Relaxed structures: amorphous SiO2/HfO2 with an oxide layer of 75% Yb and 25% La

Each slab has the added oxide between SiO2 below and HfO2 above. Learned potentials melted, quenched and relaxed it. DFT then relaxed only its middle, for up to 12 steps.

A slab (Hf24La2O108Si24Yb6), relaxed in r2SCAN:
164
Lattice="10.5 0 0 0 10.5 0 0 0 29" pbc="T T F"
O 8.038 7.598 5.112
O 9.515 9.741 5.135
O 1.297 8.131 5.198
O 1.614 5.299 5.315
O 1.598 0.231 5.362
O 8.597 4.931 5.498
O 2.584 2.646 5.612
O 6.602 9.758 5.591
Si 8.099 9.102 5.742
Si 0.568 9.525 5.695
Si 1.216 6.733 6.038
O 4.185 0.449 6.073
O 0.085 3.268 6.11
Si 1.607 3.85 6.12
Si 8.619 6.443 6.076
Si 2.69 1.112 6.194
O 10.165 6.702 6.478
Si 9.147 3.828 6.573
O 7.977 2.748 6.739
Si 5.559 10.349 6.731
O 0.426 9.484 7.321
O 7.773 6.522 7.449
O 2.138 6.81 7.373
O 8.351 9.051 7.354
O 6.371 1.012 7.478
O 2.039 4.202 7.638
O 2.243 1.185 7.764
O 9.152 0.88 7.939
Si 7.746 1.691 7.935
O 5.19 9.317 7.963
O 9.245 4.48 8.082
Si 9.56 9.828 8.109
Si 2.451 5.575 8.386
Si 8.066 5.465 8.629
O 4.051 5.562 8.631
O 6.657 4.666 8.708
Si 2.434 1.078 9.333
O 7.482 2.055 9.5
Si 4.845 9.716 9.498
O 3.934 0.556 9.592
Si 5.352 5.167 9.576
O 9.542 9.288 9.606
O 1.684 5.723 9.822
O 1.373 0.048 10.036
O 8.509 6.107 10.019
O 2.212 2.49 10.089
O 6.24 10.209 10.158
O 4.095 8.532 10.287
O 4.838 3.86 10.398
O 6.02 6.3 10.624
Si 6.991 1.048 10.671
Si 8.951 9.44 11.075
Si 7.542 6.627 11.228
O 8.286 0.389 11.404
O 7.948 8.238 11.41
Si 1.673 5.774 11.463
Si 1.229 10.362 11.649
O 6.085 1.85 11.725
Si 2.204 2.666 11.709
Si 5.078 3.153 11.831
Si 3.592 8.259 11.841
O 2.924 6.762 11.886
O 1.834 4.207 12.019
O 10.286 9.644 12.062
O 0.331 6.304 12.179
O 2.368 9.363 12.161
O 1.299 1.389 12.282
O 3.698 2.357 12.289
O 8.015 5.989 12.63
O 5.542 4.17 12.911
O 4.704 8.685 12.893
Hf 9.595 6.4 13.806
La 5.123 0.209 13.999
O 7.481 0.738 14.271
Yb 9.327 10.203 14.255
O 9.051 8.133 14.37
O 0.884 6.269 15.001
La 5.737 4.435 15.11
O 0.78 10.222 15.054
O 2.144 2.809 15.288
O 8.518 5.578 15.321
O 3.3 10.087 15.588
O 5.352 2.06 15.689
Yb 1.747 8.266 15.75
O 6.014 9.77 15.926
O 7.656 3.17 15.955
O 10.193 3.651 16.041
Hf 1.63 4.576 15.974
O 5.921 6.563 15.971
Hf 1.927 1.053 16.097
Yb 7.415 8.071 16.194
Hf 7.208 1.14 16.26
Si 8.75 4.319 16.303
O 8.724 10.01 16.262
O 3.584 5.043 16.408
O 3.493 7.918 16.881
Hf 4.431 9.757 17.41
O 3.337 1.102 17.576
Hf 4.727 6.431 17.622
O 0.841 8.535 17.633
O 0.695 1.055 17.728
O 8.576 1.299 17.902
O 1.177 4.495 17.866
O 5.78 4.618 17.936
O 8.589 4.676 17.893
O 6.002 0.908 17.983
Yb 4.758 2.703 17.961
O 8.495 8.109 18.048
O 5.787 8.219 18.032
Hf 9.743 9.859 18.128
Yb 10.013 2.925 18.386
O 3.271 6.363 19.124
O 3.28 9.534 19.105
O 3.261 3.12 19.336
Hf 1.869 8.115 19.434
Yb 2.162 1.088 19.476
Hf 7.167 4.48 19.474
Hf 7.324 1.159 19.59
Hf 2.114 4.723 19.605
Hf 7.14 8.344 19.567
O 8.521 9.978 19.714
O 8.44 2.941 19.831
O 5.955 2.852 19.907
O 6.427 6.392 19.916
O 0.705 9.801 19.916
O 0.796 2.919 20.035
O 0.831 6.413 20.039
O 6.039 9.942 20.087
O 1.947 1.147 21.646
O 1.945 4.647 21.648
O 1.948 8.147 21.645
O 7.198 1.147 21.651
O 7.197 4.646 21.652
O 7.199 8.146 21.651
O 4.67 1.147 21.843
O 9.919 1.147 21.839
O 4.667 4.645 21.842
O 9.917 4.647 21.843
O 4.671 8.146 21.842
O 9.919 8.147 21.842
Hf 0.533 2.898 22.13
Hf 5.785 2.897 22.135
Hf 0.533 6.398 22.129
Hf 5.784 6.395 22.133
Hf 0.535 9.897 22.127
Hf 5.785 9.896 22.132
Hf 3.197 1.145 23.232
Hf 8.45 1.145 23.234
Hf 3.196 4.644 23.233
Hf 8.447 4.646 23.236
Hf 3.198 8.145 23.23
Hf 8.448 8.146 23.235
O 1.902 2.898 23.605
O 7.154 2.898 23.61
O 1.901 6.401 23.604
O 7.152 6.398 23.609
O 1.903 9.9 23.602
O 7.153 9.899 23.608
O 4.344 2.896 23.66
O 9.595 2.895 23.656
O 4.342 6.394 23.655
O 9.595 6.397 23.657
O 4.344 9.895 23.655
O 9.596 9.897 23.655

A slab (Hf24La2O108Si24Yb6), relaxed in r2SCAN:
164
Lattice="10.5 0 0 0 10.5 0 0 0 29" pbc="T T F"
O 3.55 8.438 5.101
O 6.117 7.909 5.163
O 8.722 7.001 5.334
O 0.806 8.001 5.295
O 2.307 5.9 5.542
Si 2.321 7.546 5.723
O 5.354 0.035 5.76
O 6.654 5.325 5.803
Si 4.986 8.916 5.788
Si 7.18 6.887 5.893
O 6.625 2.439 6.165
Si 10.06 7.42 6.2
O 7.717 10.283 6.629
Si 6.469 0.862 6.685
O 0.992 3.598 6.736
Si 6.401 3.985 6.746
Si 1.484 5.181 6.791
O 0.138 6.085 6.96
O 4.889 4.062 7.315
O 2.421 7.739 7.338
O 9.618 8.591 7.251
O 7.299 7.582 7.379
O 4.834 8.659 7.394
Si 8.091 9.01 7.616
O 7.447 4.266 7.945
O 2.571 5.163 8.017
Si 1.266 2.675 8.071
O 0.709 1.144 8.184
Si 3.432 8.661 8.188
O 2.777 10.134 8.181
O 6.251 1.048 8.31
O 2.889 2.609 8.262
Si 3.678 4.028 8.382
O 7.793 9.516 9.095
Si 1.628 0.223 9.187
O 0.216 3.305 9.212
Si 7.956 4.773 9.322
Si 7.345 0.536 9.476
O 8.722 1.415 9.459
O 8.053 6.277 9.716
O 3.498 8.1 9.706
O 0.599 9.618 9.748
O 4.444 4.27 9.764
Si 9.623 2.549 10.206
O 2.215 1.089 10.43
O 8.379 3.71 10.371
O 6.696 0.45 10.912
O 2.912 5.895 11.075
Si 2.959 7.513 11.145
O 9.316 8.178 11.094
Si 8.673 6.721 11.239
Si 0.228 9.012 11.214
Si 3.897 4.637 11.267
O 1.462 8.008 11.518
O 10.109 2.375 11.693
O 3.042 3.359 11.741
O 4.405 1.142 11.828
Si 2.906 1.718 11.802
O 9.673 5.645 11.767
O 5.236 5.038 12.078
O 7.305 6.855 12.144
Si 5.961 1.029 12.259
O 3.977 7.964 12.299
O 10.403 10.09 12.334
O 6.675 2.381 12.713
Yb 9.21 3.958 12.957
Si 6.33 5.785 13.03
O 2.036 1.358 13.088
O 6.151 10.431 13.446
O 7.339 4.746 13.702
Hf 0.283 0.874 13.886
Si 4.053 7.536 13.903
La 7.92 8.849 13.89
O 5.578 6.829 14.006
O 3.019 6.353 14.227
O 9.288 2.179 14.336
O 10.319 4.658 14.55
Yb 6.76 2.644 14.827
O 3.933 8.885 14.767
O 9.978 9.794 14.815
O 4.689 1.854 15.053
Yb 1.331 5.901 15.343
O 6.5 8.828 15.447
Hf 5.197 10.334 15.438
O 0.955 1.267 15.833
O 8.904 7.849 15.915
O 1.059 7.908 15.928
Yb 10.334 3.087 16.024
O 6.917 0.928 16.055
Si 10.204 8.784 16.065
O 5.998 4.202 16.18
Yb 4.01 3.294 16.341
O 1.879 4.069 16.268
La 6.866 7.758 17.419
O 10.491 9.561 17.497
O 5.19 10.036 17.48
O 0.304 5.829 17.739
O 8.216 2.579 17.759
O 2.872 2.402 17.942
O 8.034 5.757 17.859
O 2.903 5.973 17.915
Hf 1.394 0.773 17.986
O 5.477 2.492 18.003
O 0.354 2.669 18.04
Hf 6.872 4.139 18.048
O 2.609 9.669 17.952
O 7.916 9.661 18.043
Hf 6.768 0.821 18.114
Yb 1.545 7.76 18.111
Hf 1.539 4.349 18.383
O 5.13 7.799 19.057
O 5.348 4.73 19.161
Hf 4.089 9.562 19.334
Hf 9.349 6.038 19.406
O 0.019 0.669 19.459
Hf 4.128 2.35 19.533
Hf 9.395 2.54 19.511
Hf 4.077 6.172 19.523
O 10.461 7.788 19.486
Hf 9.289 9.462 19.459
O 5.307 0.671 19.714
O 0.028 4.348 19.801
O 2.741 0.829 19.888
O 8.009 0.925 19.892
O 7.979 4.143 19.904
O 2.858 4.229 19.941
O 8.027 7.717 19.896
O 2.765 7.831 19.948
O 3.906 2.536 21.567
O 9.156 2.533 21.565
O 3.907 6.025 21.565
O 9.156 6.03 21.564
O 3.91 9.526 21.561
O 9.162 9.528 21.564
O 1.377 2.529 21.756
O 6.627 2.53 21.759
O 1.378 6.027 21.756
O 6.628 6.028 21.761
O 1.382 9.529 21.763
O 6.633 9.527 21.753
Hf 2.494 0.78 22.046
Hf 7.745 0.78 22.041
Hf 2.497 4.279 22.047
Hf 7.746 4.279 22.047
Hf 2.497 7.777 22.043
Hf 7.748 7.778 22.047
Hf 10.408 2.529 23.15
Hf 5.162 9.526 23.145
Hf 5.159 2.528 23.152
Hf 5.159 6.027 23.153
Hf 10.41 6.028 23.15
Hf 10.409 9.527 23.152
O 3.862 0.781 23.516
O 9.11 0.782 23.518
O 3.863 4.286 23.526
O 9.114 4.286 23.523
O 3.866 7.779 23.515
O 9.116 7.78 23.522
O 1.053 0.78 23.574
O 6.303 0.775 23.566
O 1.057 4.276 23.573
O 6.307 4.275 23.577
O 1.058 7.776 23.573
O 6.308 7.78 23.573

A slab (Hf24La2O108Si24Yb6), relaxed in r2SCAN:
164
Lattice="10.5 0 0 0 10.5 0 0 0 29" pbc="T T F"
O 10.174 3.996 5.226
O 0.719 6.55 5.293
O 10.313 9.225 5.386
O 7.575 3.194 5.527
O 9.475 1.37 5.617
O 2.319 4.42 5.604
O 6.128 1.006 5.703
Si 9.132 2.937 5.934
O 4.923 3.544 5.878
Si 0.816 5 5.858
Si 0.765 8.012 5.997
O 4.152 6.164 6.146
O 2.261 8.677 6.057
Si 6.217 2.586 6.205
Si 10.264 0.127 6.27
O 5.412 8.695 6.28
Si 3.755 4.588 6.377
O 3.888 0.28 6.457
O 1.303 0.606 6.486
Si 5.433 10.312 6.598
Si 2.505 10.096 6.859
Si 4.936 7.294 7.023
O 9.269 3.171 7.538
O 0.504 5.069 7.456
O 6.242 6.45 7.47
O 0.287 7.834 7.541
O 9.679 10.195 7.733
O 6.409 2.52 7.83
O 3.454 4.271 7.941
O 8.171 8.088 7.891
O 6.099 10.469 8.081
Si 9.75 4.507 8.323
O 4.032 7.667 8.327
Si 9.619 8.668 8.291
O 8.523 5.543 8.449
Si 7.463 6.754 8.463
O 2.544 9.824 8.451
Si 6.594 1.3 8.891
O 1.715 2.766 9.187
Si 3.37 8.745 9.341
Si 2.93 3.865 9.368
O 8.073 1.346 9.544
O 10.065 4 9.844
O 10.045 8.531 9.828
O 6.886 7.022 9.929
O 4.169 3.247 10.165
O 2.319 5.113 10.225
O 5.703 1.298 10.265
Si 0.605 2.857 10.364
O 4.571 9.198 10.468
O 2.439 8.209 10.586
O 10.33 1.468 10.773
O 3.014 0.948 10.877
Si 8.756 1.102 10.981
Si 4.336 1.862 11.001
Si 9.648 8.791 11.328
O 8.526 9.996 11.314
Yb 6.353 8.14 11.47
O 1.368 3.273 11.76
Si 2.143 4.829 11.843
Si 3.481 8.72 11.763
O 8.767 7.562 11.929
O 8.217 1.827 12.318
O 0.353 9.11 12.347
O 4.507 7.631 12.406
O 3.551 4.678 12.54
O 4.373 2.082 12.627
O 1.138 5.79 12.628
Yb 2.318 1.201 12.865
O 3 9.626 12.973
Si 8.482 7.469 13.547
O 6.883 7.566 13.589
Si 8.299 2.164 13.91
Si 0.228 9.291 13.972
O 9.089 8.901 14.179
Yb 4.07 3.706 14.28
O 9.251 6.3 14.291
O 0.613 0.281 14.385
O 9.631 2.876 14.424
O 7.066 3.143 14.352
O 2.239 2.681 14.534
Yb 1.077 5.902 14.674
La 4.423 7.538 14.845
O 0.957 8.163 14.925
O 7.946 0.932 14.972
O 3.16 5.708 15.036
O 4.692 1.896 15.385
La 8.16 4.861 15.742
Yb 0.688 2.281 15.83
O 3.311 9.292 15.905
Yb 7.836 9.514 15.988
Hf 6.489 2.034 16.136
O 0.265 4.551 16.186
O 5.865 4.122 16.306
O 6.33 7.921 16.338
O 5.936 0.056 16.452
Hf 3.857 0.589 16.642
O 1.852 0.624 16.839
Hf 1.3 9.198 16.786
O 9.771 9.444 16.987
O 8.626 3.097 17.464
O 8.859 5.92 17.738
O 3.592 2.695 17.8
O 4.216 5.944 17.83
O 2.02 7.826 18.041
Hf 5.038 4.148 18.142
Hf 10.3 4.41 18.149
Hf 5.804 8.729 18.06
O 6.24 2.203 18.191
O 0.75 2.64 18.216
O 7.538 9.62 18.185
O 4.228 9.983 18.313
O 0.828 9.88 18.934
O 1.408 4.973 19.122
Hf 9.321 9.701 19.077
Hf 2.89 6.324 19.195
O 6.324 7.322 19.248
Hf 7.809 2.739 19.315
O 6.653 4.522 19.29
Hf 2.386 2.852 19.369
Hf 7.871 6.226 19.474
Hf 2.669 9.68 19.545
O 8.913 1.046 19.84
O 3.772 4.38 19.886
O 9.112 4.364 19.896
O 9.11 7.896 19.913
O 3.17 1.066 19.973
O 3.714 7.997 20.001
O 2.503 2.731 21.56
O 7.754 2.733 21.564
O 2.495 6.217 21.563
O 7.745 6.217 21.565
O 2.502 9.721 21.562
O 7.754 9.721 21.563
O 5.029 2.726 21.757
O 10.278 2.723 21.755
O 5.021 6.225 21.764
O 10.271 6.219 21.759
O 5.024 9.722 21.758
O 10.278 9.717 21.751
Hf 3.913 0.975 22.046
Hf 9.164 0.97 22.045
Hf 3.907 4.473 22.05
Hf 3.908 7.972 22.05
Hf 9.159 7.968 22.047
Hf 9.154 4.47 22.05
Hf 1.245 2.722 23.142
Hf 6.496 2.725 23.147
Hf 1.24 6.217 23.146
Hf 1.244 9.718 23.142
Hf 6.494 9.722 23.144
Hf 6.491 6.223 23.15
O 2.536 0.974 23.511
O 7.787 0.975 23.511
O 2.531 4.471 23.52
O 7.781 4.473 23.526
O 2.532 7.97 23.517
O 7.784 7.97 23.515
O 0.097 0.968 23.57
O 5.347 0.973 23.573
O 0.09 4.469 23.576
O 5.34 4.473 23.579
O 0.093 7.971 23.575
O 5.343 7.977 23.58

A slab (Hf24La2O108Si24Yb6), relaxed in r2SCAN:
164
Lattice="10.5 0 0 0 10.5 0 0 0 29" pbc="T T F"
O 3.506 0.895 5.07
O 6.03 0.002 5.197
O 0.724 1.404 5.22
O 8.492 1.073 5.298
O 3.828 8.836 5.509
Si 4.524 10.298 5.733
Si 2.151 1.126 5.953
Si 7.138 0.727 6.143
Si 9.848 1.529 6.077
O 7.426 4.479 6.126
O 1.508 7.546 6.07
O 4.62 3.964 6.182
O 1.972 4.996 6.279
O 9.909 5.659 6.36
O 9.697 3.078 6.484
Si 2.565 8.672 6.553
O 6.497 2.115 6.713
Si 0.924 6.165 6.744
O 1.912 10.171 6.675
O 2.488 2.455 6.849
Si 6.124 3.7 6.785
Si 3.104 3.962 6.849
Si 8.919 4.444 6.832
O 7.571 10.186 7.326
O 4.598 0.019 7.371
O 9.974 0.565 7.39
O 3.237 8.404 8.028
Si 8.942 10.105 8.209
O 6.092 4.233 8.328
O 3.309 4.565 8.314
O 0.801 6.593 8.313
O 9.435 8.549 8.443
O 8.658 4.427 8.451
Si 4.135 9.627 8.656
Si 0.033 7.623 9.284
Si 7.308 4.386 9.393
O 5.531 9.376 9.477
O 3.003 10.484 9.498
O 8.247 0.046 9.615
Si 2.889 4.581 9.893
O 1.122 8.623 10.008
O 1.249 4.557 10.063
O 7.231 3.009 10.242
Si 6.848 9.964 10.28
O 9.968 6.599 10.389
O 7.131 5.616 10.453
O 3.59 5.869 10.487
Si 1.965 9.877 10.577
O 3.392 3.262 10.786
O 6.302 0.709 11.138
Si 0.247 5.318 11.118
O 7.372 8.848 11.282
O 0.899 0.342 11.365
Si 6.802 2.173 11.534
O 9.588 4.235 11.543
O 3.061 9.41 11.749
Si 7.081 6.069 12.031
O 5.504 2.729 12.348
Si 3.843 2.911 12.296
O 1.057 5.852 12.374
La 3.067 6.835 12.387
O 8.051 2.269 12.583
O 5.708 6.677 12.592
O 8.329 6.984 12.574
O 3.167 1.465 12.72
Si 8.197 8.604 12.668
O 9.662 9.341 12.657
Si 0.275 0.001 12.862
Si 8.778 3.747 12.852
O 7.376 4.672 12.919
Si 3.139 10.376 13.11
O 3.752 4.037 13.454
O 1.629 9.935 13.696
O 7.318 9.069 13.926
O 10.35 1.087 13.956
O 4.282 9.989 14.129
O 9.523 3.824 14.23
Yb 5.785 3.934 14.379
O 3.526 7.187 14.543
Yb 5.563 7.749 14.573
Yb 0.536 2.827 15.267
O 5.556 5.705 15.39
La 7.636 0.12 15.873
O 5.871 2.589 15.942
Yb 0.593 10.181 15.927
Yb 3.52 5.706 16.019
O 2.145 4.042 16.068
O 9.271 9.074 16.202
Yb 3.811 10.488 16.239
O 1.943 1.371 16.292
O 5.651 9.08 16.286
O 2.295 9.023 16.361
O 9.73 1.729 16.582
O 4.086 1.682 17.788
Hf 2.427 3.02 17.798
O 4.102 4.294 17.799
O 0.521 6.997 17.85
O 3.887 6.996 17.761
O 7.415 1.636 17.893
O 7.511 4.203 17.898
O 7.467 7.077 17.883
Hf 5.792 2.904 18.015
O 0.396 3.863 17.964
O 0.466 9.592 18.037
O 7.488 9.558 18.036
Hf 9.22 8.192 18.134
Hf 9.087 2.912 18.171
Hf 5.774 8.259 18.232
O 3.986 9.545 18.211
Hf 2.18 8.223 18.259
O 2.053 1.459 19.266
Hf 0.484 5.494 19.364
Hf 3.984 5.558 19.446
Hf 7.467 5.595 19.397
Hf 7.44 0.358 19.53
Hf 3.928 0.489 19.539
O 9.324 1.451 19.538
Hf 0.466 0.287 19.585
O 9.26 6.625 19.565
O 5.682 6.708 19.607
O 5.702 1.492 19.666
O 2.319 4.127 19.74
O 2.226 6.648 19.661
O 5.722 4.175 19.843
O 9.197 4.152 19.905
O 5.805 9.443 19.94
O 9.222 9.386 19.915
O 2.179 9.451 19.966
O 0.483 0.062 21.559
O 3.978 0.06 21.563
O 7.482 0.061 21.565
O 0.484 5.311 21.555
O 3.969 5.311 21.556
O 7.474 5.31 21.551
O 7.478 8.035 21.748
O 0.484 2.784 21.758
O 3.981 2.784 21.756
O 7.485 2.785 21.753
O 0.477 8.036 21.751
O 3.977 8.035 21.757
Hf 2.232 3.902 22.044
Hf 5.731 3.901 22.037
Hf 9.235 3.899 22.04
Hf 2.227 9.152 22.044
Hf 5.729 9.152 22.047
Hf 9.229 9.152 22.043
Hf 0.483 1.313 23.147
Hf 3.983 1.315 23.147
Hf 7.484 1.318 23.147
Hf 0.477 6.566 23.141
Hf 3.975 6.563 23.141
Hf 7.476 6.565 23.136
O 2.23 0.021 23.519
O 5.732 0.022 23.52
O 9.236 0.022 23.517
O 2.228 5.272 23.517
O 5.724 5.271 23.506
O 9.228 5.274 23.507
O 2.234 2.464 23.574
O 5.735 2.464 23.567
O 9.233 2.465 23.574
O 2.224 7.715 23.57
O 5.729 7.712 23.569
O 9.225 7.714 23.568

A slab (Hf24La2O108Si24Yb6), relaxed in r2SCAN:
164
Lattice="10.5 0 0 0 10.5 0 0 0 29" pbc="T T F"
O 4.682 3.587 5.141
O 3.889 1.062 5.225
O 5.248 6.187 5.219
O 7.399 4.626 5.253
O 4.439 8.883 5.315
O 2.062 2.992 5.578
Si 5.783 4.693 5.636
O 0.279 1.008 5.658
O 9.86 3.636 5.829
Si 3.622 2.554 5.864
O 8.658 9.953 5.914
O 9.553 6.292 5.987
Si 5.192 7.603 6.013
Si 4.602 10.347 6.022
Si 0.587 2.57 6.15
O 6.201 0.14 6.19
Si 8.778 4.847 6.153
O 6.732 8.081 6.29
O 0.325 8.695 6.425
Si 10.162 10.208 6.455
Si 7.301 9.563 6.693
Si 10.303 7.266 7.079
O 5.727 4.439 7.229
O 4.367 7.405 7.384
O 3.867 2.398 7.484
O 4.069 10.345 7.568
O 8.222 4.952 7.7
O 1.017 6.368 7.695
O 0.714 2.523 7.765
O 10.142 0.188 8.009
O 9.318 7.638 8.323
O 7.586 9.566 8.295
Si 6.739 4.906 8.386
Si 4.22 1.172 8.51
O 8.913 2.348 8.681
Si 10.347 1.604 8.776
Si 4.479 6.776 8.857
O 5.71 0.946 9.05
Si 1.603 5.622 9.076
O 3.205 5.855 9.11
O 5.969 6.146 9.081
O 6.767 3.649 9.452
O 1.645 4.046 9.538
Si 6.885 10.427 9.534
O 3.197 1.645 9.703
Si 7.936 2.635 9.901
Si 9.632 7.082 9.893
O 4.322 8.009 9.926
O 0.612 6.401 10.079
O 0.624 1.673 10.171
Si 1.996 2.632 10.309
O 8.575 5.918 10.413
O 7.653 1.096 10.451
O 6.426 9.365 10.632
O 9.628 8.348 10.87
O 8.654 3.29 11.18
Si 4.998 8.799 11.158
Si 8.696 4.894 11.713
O 4.125 10.061 11.71
O 2.128 2.817 11.899
O 5.308 7.79 12.36
Si 10.195 8.713 12.367
O 0.023 10.272 12.383
O 10.073 5.064 12.46
O 7.415 4.814 12.693
O 1.073 7.842 12.719
O 4.621 2.042 12.789
Si 4.166 0.51 13.058
La 7.181 2.065 13.148
Yb 0.945 1.42 13.153
O 9.078 8.279 13.456
O 2.761 0.385 13.89
Yb 3.718 3.854 13.879
O 4.769 5.802 13.921
Si 4.83 7.419 13.854
O 9.624 2.403 13.968
Si 1.858 7.269 14.015
O 5.365 10.445 14.016
O 1.953 5.662 14.11
O 3.342 8.017 14.12
Yb 0.13 4.436 14.318
O 5.948 3.451 14.507
O 1.881 2.996 14.622
Yb 6.813 5.476 14.608
O 6.004 7.866 14.918
O 7.61 0.717 15.08
O 8.895 5.618 15.209
O 0.203 0.161 15.392
O 1.188 7.946 15.36
La 9.355 8.024 15.588
Yb 2.187 9.843 15.724
Hf 9.325 1.526 15.817
Hf 6.061 9.887 15.79
O 7.981 3.059 16.18
O 4.093 3.725 16.258
O 10.412 3.463 16.441
Hf 6.03 3.005 16.496
O 4.207 9.418 16.615
Yb 2.052 2.997 16.715
O 6.561 5.037 16.843
O 7.687 9.211 16.799
O 5.682 1.096 17.142
Hf 8.862 4.659 17.111
O 2.072 0.886 17.313
O 10.089 6.321 17.411
O 2.46 4.902 17.79
O 8.998 1.002 17.905
Hf 4.515 5.056 18.087
O 4.791 6.982 18.16
O 2.091 8.492 18.418
O 5.624 3.262 18.539
Hf 4.154 8.765 18.468
Hf 8.024 9.84 18.632
Hf 0.48 7.316 18.807
O 5.975 9.686 18.802
O 8.634 3.794 18.866
O 9.46 8.523 18.872
O 0.72 2.724 19.092
Hf 5.366 1.362 19.178
Hf 1.93 0.954 19.264
O 3.254 2.507 19.261
Hf 9.249 2.132 19.627
Hf 2.005 4.231 19.612
O 3.765 0.081 19.78
O 7.364 1.01 19.903
O 0.131 0.496 20.035
O 3.772 5.2 19.965
O 0.568 5.682 19.966
O 2.018 4.099 21.625
O 5.517 4.099 21.624
O 9.012 4.101 21.627
O 2.028 9.349 21.621
O 5.529 9.349 21.625
O 9.023 9.351 21.622
O 2.021 1.378 21.815
O 5.522 1.377 21.822
O 9.021 1.381 21.818
O 2.022 6.628 21.819
O 5.524 6.628 21.821
O 9.023 6.628 21.82
Hf 0.271 0.266 22.1
Hf 3.771 0.264 22.105
Hf 7.272 0.264 22.108
Hf 0.271 5.515 22.107
Hf 3.772 5.515 22.105
Hf 7.271 5.513 22.109
Hf 2.018 2.85 23.208
Hf 5.518 2.852 23.21
Hf 9.018 2.851 23.212
Hf 2.025 8.102 23.207
Hf 5.526 8.102 23.211
Hf 9.025 8.102 23.208
O 0.27 1.703 23.632
O 3.766 1.707 23.63
O 7.27 1.704 23.636
O 0.264 4.146 23.581
O 3.767 4.149 23.582
O 7.261 4.146 23.585
O 0.275 6.956 23.635
O 3.773 6.958 23.63
O 7.276 6.954 23.636
O 0.274 9.398 23.574
O 3.776 9.4 23.582
O 7.277 9.398 23.584

A slab (Hf24La2O108Si24Yb6), relaxed in r2SCAN:
164
Lattice="10.5 0 0 0 10.5 0 0 0 29" pbc="T T F"
O 6.951 3.549 5.085
O 6.337 0.711 5.154
O 8.089 6.135 5.41
O 4.456 2.57 5.455
O 9.718 8.455 5.467
Si 6.037 2.273 5.596
O 7.079 8.586 5.637
O 1.895 8.942 5.619
O 0.237 0.528 5.761
Si 8.378 7.651 6.002
O 2.039 2.406 6.092
Si 7.242 4.876 6.057
O 3.613 6.975 6.146
Si 0.393 9.435 6.061
O 4.548 9.423 6.126
Si 6.135 9.835 6.076
O 5.799 5.492 6.45
Si 3.227 8.515 6.474
O 9.952 2.892 6.583
Si 0.662 1.818 6.668
Si 3.451 2.865 6.711
O 3.433 4.455 6.993
Si 4.321 5.8 7.017
O 6.229 2.314 7.194
O 8.01 4.345 7.402
O 8.595 7.397 7.59
O 6.647 10.227 7.573
O 0.296 9.447 7.674
Si 8.977 3.139 7.865
O 2.76 8.645 8.048
O 3.767 2.085 8.128
Si 6.831 1.205 8.194
O 0.946 1.65 8.278
O 8.358 1.677 8.296
O 4.397 6.359 8.513
Si 1.286 8.733 8.735
O 0.512 7.299 8.912
Si 9.278 7.376 9.085
O 9.871 3.525 9.175
O 5.946 1.17 9.523
Si 0.712 2.672 9.511
Si 4.536 1.968 9.553
O 1.899 3.778 9.693
O 8.953 8.841 9.838
O 5.016 3.469 9.927
O 8.571 6.271 10.008
Si 4.24 6.78 10.045
O 1.461 9.645 10.046
O 2.703 6.342 10.359
O 3.68 1.304 10.732
O 0.664 1.71 10.797
Si 2.168 4.9 10.824
O 5.373 5.832 10.789
O 4.559 8.155 10.828
Si 0.986 0.164 11.221
Si 5.071 4.288 11.293
Si 8.933 9.107 11.451
O 3.485 4.383 11.743
Yb 7.365 6.295 11.782
O 10.131 10.103 11.85
O 0.958 4.935 11.858
O 9.149 7.648 12.146
O 7.624 9.648 12.206
Si 3.625 0.785 12.309
O 6.223 4.048 12.338
O 2.104 0.198 12.374
Si 4.702 8.449 12.485
O 4.664 10.068 12.545
Yb 10.271 6.185 13.08
O 5.974 7.612 13.159
O 3.337 7.927 13.243
O 3.78 2.006 13.316
O 8.418 5.33 13.285
La 2.279 3.718 13.742
La 7.804 3.239 14.101
O 10.33 3.4 14.168
O 1.52 6.185 14.233
Hf 7.818 9.629 14.252
O 8.273 0.951 14.407
Si 2.8 7.125 14.56
O 9.777 8.976 14.556
O 5.927 10.054 15.045
O 3.961 6.165 15.156
Yb 6.021 6.782 15.484
O 0.967 0.806 15.702
O 2.243 8.25 15.699
O 7.06 4.89 15.829
Hf 0.133 2.549 15.893
O 1.835 3.73 15.898
O 7.606 8.166 15.901
Hf 0.535 9.42 15.932
Si 5.404 9.848 16.515
O 8.718 2.599 16.553
O 4.795 8.34 16.759
O 4.339 0.3 17.272
O 9.645 9.365 17.393
O 6.77 10.113 17.614
O 6.3 2.911 17.746
Yb 2.154 4.689 17.748
O 6.427 6.538 17.725
O 1.195 6.72 17.736
Hf 7.429 4.714 17.764
Hf 2.851 7.979 17.82
O 0.861 2.752 17.856
Hf 7.978 8.102 17.891
O 1.675 9.749 17.898
Hf 7.753 1.539 18.003
Yb 2.632 1.315 18.127
O 8.917 6.185 18.114
O 3.686 6.14 18.261
O 3.555 3.298 18.369
O 8.586 3.472 18.967
O 9.328 0.963 19.096
Hf 0.119 9.83 19.284
Hf 5.139 2.851 19.421
Hf 0.012 6.622 19.363
Hf 5.245 6.693 19.379
O 4.008 8.362 19.394
Yb 5.279 10.071 19.381
Hf 10.328 2.768 19.502
O 9.289 8.281 19.558
O 4.006 1.212 19.731
O 0.9 4.714 19.717
O 6.171 4.777 19.69
O 6.63 8.204 19.72
O 6.65 1.343 19.802
O 1.222 1.15 19.88
O 1.316 8.158 19.876
O 0.11 2.978 21.488
O 5.359 2.978 21.495
O 0.11 6.479 21.489
O 5.36 6.478 21.495
O 0.111 9.977 21.49
O 5.361 9.977 21.494
O 2.638 2.973 21.69
O 7.886 2.973 21.69
O 2.638 6.473 21.688
O 7.886 6.474 21.689
O 2.639 9.973 21.686
O 7.888 9.973 21.69
Hf 1.526 1.223 21.974
Hf 6.775 1.222 21.979
Hf 1.525 4.723 21.973
Hf 6.774 4.724 21.979
Hf 1.525 8.223 21.972
Hf 6.774 8.223 21.979
Hf 4.111 2.972 23.079
Hf 9.363 2.973 23.074
Hf 4.11 6.473 23.079
Hf 9.362 6.473 23.075
Hf 4.11 9.972 23.077
Hf 9.363 9.971 23.076
O 0.157 1.227 23.446
O 0.157 4.724 23.445
O 0.158 8.226 23.447
O 2.966 1.223 23.501
O 5.406 1.225 23.451
O 8.217 1.223 23.502
O 2.965 4.724 23.501
O 5.406 4.725 23.453
O 8.217 4.724 23.501
O 2.965 8.223 23.5
O 5.406 8.226 23.452
O 8.217 8.222 23.503
